Relaxed structures: P213 RhSi(110) on P42/mnm IrO2(110)

2 cells of RhSi(110) on 3 of IrO2(110), with [1-10] along [1-10]; the film is strained by +1.3% and −4.4% in the plane and +1.6% along its normal. The learned potential PET-MAD placed the film on the substrate, for up to three pairs of terminations. DFT then relaxed up to 6 Å on each side of the interface, with the rest of the substrate held and the rest of the film rigid, and the same atoms of each slab alone.

The interface (24 Ir, 48 O, 32 Rh and 32 Si atoms), relaxed in r2SCAN+rVV10:
136
Lattice="0 6.3217 0 -9.4765 0 0 0 0 40.32" pbc="T T F"
O -6.318 0.018 7.341
O -3.159 0.018 7.341
O 0 0.018 7.341
O -7.897 4.38 8.448
O -4.738 4.38 8.448
O -1.579 4.38 8.448
Ir -7.897 0.017 8.488
Ir -4.738 0.017 8.488
Ir -1.579 0.017 8.488
O -7.897 1.975 8.453
O -4.738 1.975 8.453
O -1.579 1.975 8.453
Ir -6.318 3.179 8.574
Ir -3.159 3.179 8.574
Ir 0 3.179 8.574
O -6.318 0.012 9.739
O -3.159 0.012 9.739
O -0.001 0.012 9.739
O -6.318 3.142 10.491
O -3.159 3.142 10.491
O -0.001 3.142 10.491
O -7.898 1.211 11.685
O -4.739 1.211 11.685
O -1.58 1.211 11.685
Ir -7.897 3.159 11.689
Ir -4.739 3.159 11.689
Ir -1.58 3.159 11.689
O -7.897 5.105 11.677
O -4.738 5.105 11.677
O -1.579 5.105 11.677
Ir -6.317 6.32 11.684
Ir -3.159 6.32 11.684
Ir 0 6.32 11.684
O -6.318 3.161 12.909
O -3.159 3.161 12.909
O 0 3.161 12.909
O -6.318 0 13.651
O -3.159 0 13.651
O 0 0 13.651
Ir -9.473 3.17 14.849
O -4.735 4.378 14.845
O -1.581 4.378 14.845
Ir -7.898 0.004 14.875
Ir -4.736 0.002 14.858
Ir -1.579 0 14.861
O -7.893 1.955 14.865
O -4.737 1.95 14.862
O -1.578 1.953 14.863
Ir -6.31 3.168 14.866
Ir -3.161 3.167 14.861
O -7.892 4.379 14.853
O -3.155 0.01 16.039
O -6.317 6.282 16.07
O 0 6.31 16.087
O -9.464 3.243 16.777
O -6.298 3.203 16.822
O -3.161 3.224 16.82
O -7.88 1.217 17.919
O -4.699 1.226 17.986
O -1.561 1.253 18.002
Ir -7.913 3.135 17.998
Ir -4.728 3.15 18.036
Ir -1.538 3.191 17.993
Ir -6.258 0.035 18.13
Ir -3.135 0 18.129
O -4.73 5.103 18.117
O -1.551 5.124 18.144
Ir -9.472 0.047 18.192
O -7.862 5.098 18.407
O -9.465 3.159 19.229
O -6.409 3.031 19.3
O -3.059 3.041 19.289
Si -7.937 5.946 20.03
Si -3.484 6.223 20.392
Rh -1.141 0.608 20.81
Rh -5.79 0.511 20.875
Si -6.943 2.624 20.854
Si -2.588 2.67 20.856
Rh -0.127 3.156 21.315
Rh -4.786 3.18 21.736
Rh -7.261 4.688 21.896
Rh -2.471 4.761 21.957
Si -0.148 5.31 22.335
Rh -8.128 0.975 22.444
Rh -3.372 0.975 22.536
Si -4.931 5.355 22.524
Si -0.963 1.557 23.009
Si -5.774 1.552 23.131
Si -8.146 3.158 23.524
Si -3.363 3.217 23.629
Rh -0.966 3.767 24.131
Si -7.29 5.763 24.159
Si -2.477 5.756 24.208
Rh -5.83 3.83 24.253
Rh -4.817 0.043 24.838
Rh -0.109 0.029 24.787
Rh -7.222 1.586 25.218
Rh -2.44 1.606 25.222
Rh -8.141 4.155 25.848
Rh -3.402 4.155 25.848
Si -4.877 2.19 25.875
Si -0.138 2.19 25.875
Si -5.763 4.742 26.471
Si -1.024 4.742 26.471
Si -8.131 0.039 26.926
Si -3.393 0.039 26.926
Rh -5.772 0.629 27.548
Rh -1.034 0.629 27.548
Si -7.245 2.594 27.52
Si -2.507 2.594 27.52
Rh -4.839 3.187 28.147
Rh -0.101 3.187 28.147
Rh -7.215 4.751 28.528
Rh -2.476 4.751 28.528
Rh -8.145 0.98 29.175
Rh -3.407 0.98 29.175
Si -4.854 5.362 29.195
Si -0.116 5.362 29.195
Si -5.741 1.567 29.827
Si -1.003 1.567 29.827
Si -8.093 3.214 30.246
Si -3.355 3.214 30.246
Rh -5.741 3.848 30.77
Rh -1.003 3.848 30.77
Si -7.252 5.802 30.985
Si -2.513 5.802 30.985
Rh -4.82 0.045 31.562
Rh -0.082 0.045 31.562
Rh -7.126 1.662 31.805
Rh -2.388 1.662 31.805
Si -4.813 2.193 32.449
Si -0.075 2.193 32.449
Rh -8.181 4.13 32.47
Rh -3.442 4.13 32.47
Si -5.807 4.703 33.008
Si -1.069 4.703 33.008

The strained slab of P213 RhSi(110) alone (32 Rh and 32 Si atoms), relaxed in r2SCAN+rVV10:
64
Lattice="0 6.3217 0 -9.4765 0 0 0 0 25.92" pbc="T T F"
Si -8.139 0.136 6.605
Si -3.4 0.136 6.605
Si -7.148 2.618 7.108
Si -2.409 2.618 7.108
Rh -5.78 0.658 7.153
Rh -1.042 0.658 7.153
Rh -9.441 3.126 7.825
Rh -4.702 3.126 7.825
Rh -7.16 4.753 8.075
Rh -2.422 4.753 8.075
Si -4.856 5.316 8.64
Si -0.118 5.316 8.64
Rh -8.076 0.953 8.867
Rh -3.338 0.953 8.867
Si -5.709 1.586 9.367
Si -0.97 1.586 9.367
Si -8.079 3.238 9.812
Si -3.341 3.238 9.812
Rh -5.746 3.817 10.461
Rh -1.008 3.817 10.461
Si -7.188 5.766 10.453
Si -2.449 5.765 10.453
Rh -4.806 0.049 11.095
Rh -0.068 0.049 11.095
Rh -7.173 1.623 11.505
Rh -2.434 1.623 11.505
Si -4.844 2.207 12.137
Si -0.106 2.207 12.137
Rh -8.108 4.172 12.11
Rh -3.37 4.172 12.11
Si -5.73 4.759 12.733
Si -0.992 4.759 12.733
Si -8.098 0.056 13.188
Si -3.36 0.056 13.188
Rh -5.739 0.646 13.81
Rh -1.001 0.646 13.81
Si -7.213 2.611 13.782
Si -2.475 2.611 13.782
Rh -4.807 3.204 14.409
Rh -0.068 3.204 14.409
Rh -7.182 4.768 14.79
Rh -2.444 4.768 14.79
Rh -8.113 0.998 15.437
Rh -3.374 0.998 15.437
Si -4.822 5.379 15.457
Si -0.083 5.379 15.457
Si -5.709 1.584 16.089
Si -0.971 1.584 16.089
Si -8.061 3.231 16.508
Si -3.322 3.231 16.508
Rh -5.708 3.865 17.032
Rh -0.97 3.865 17.032
Si -7.219 5.819 17.247
Si -2.481 5.819 17.247
Rh -4.787 0.062 17.825
Rh -0.049 0.062 17.825
Rh -7.094 1.679 18.067
Rh -2.356 1.679 18.067
Si -4.781 2.21 18.711
Si -0.043 2.21 18.711
Rh -8.148 4.147 18.732
Rh -3.41 4.147 18.732
Si -5.775 4.72 19.271
Si -1.037 4.72 19.271
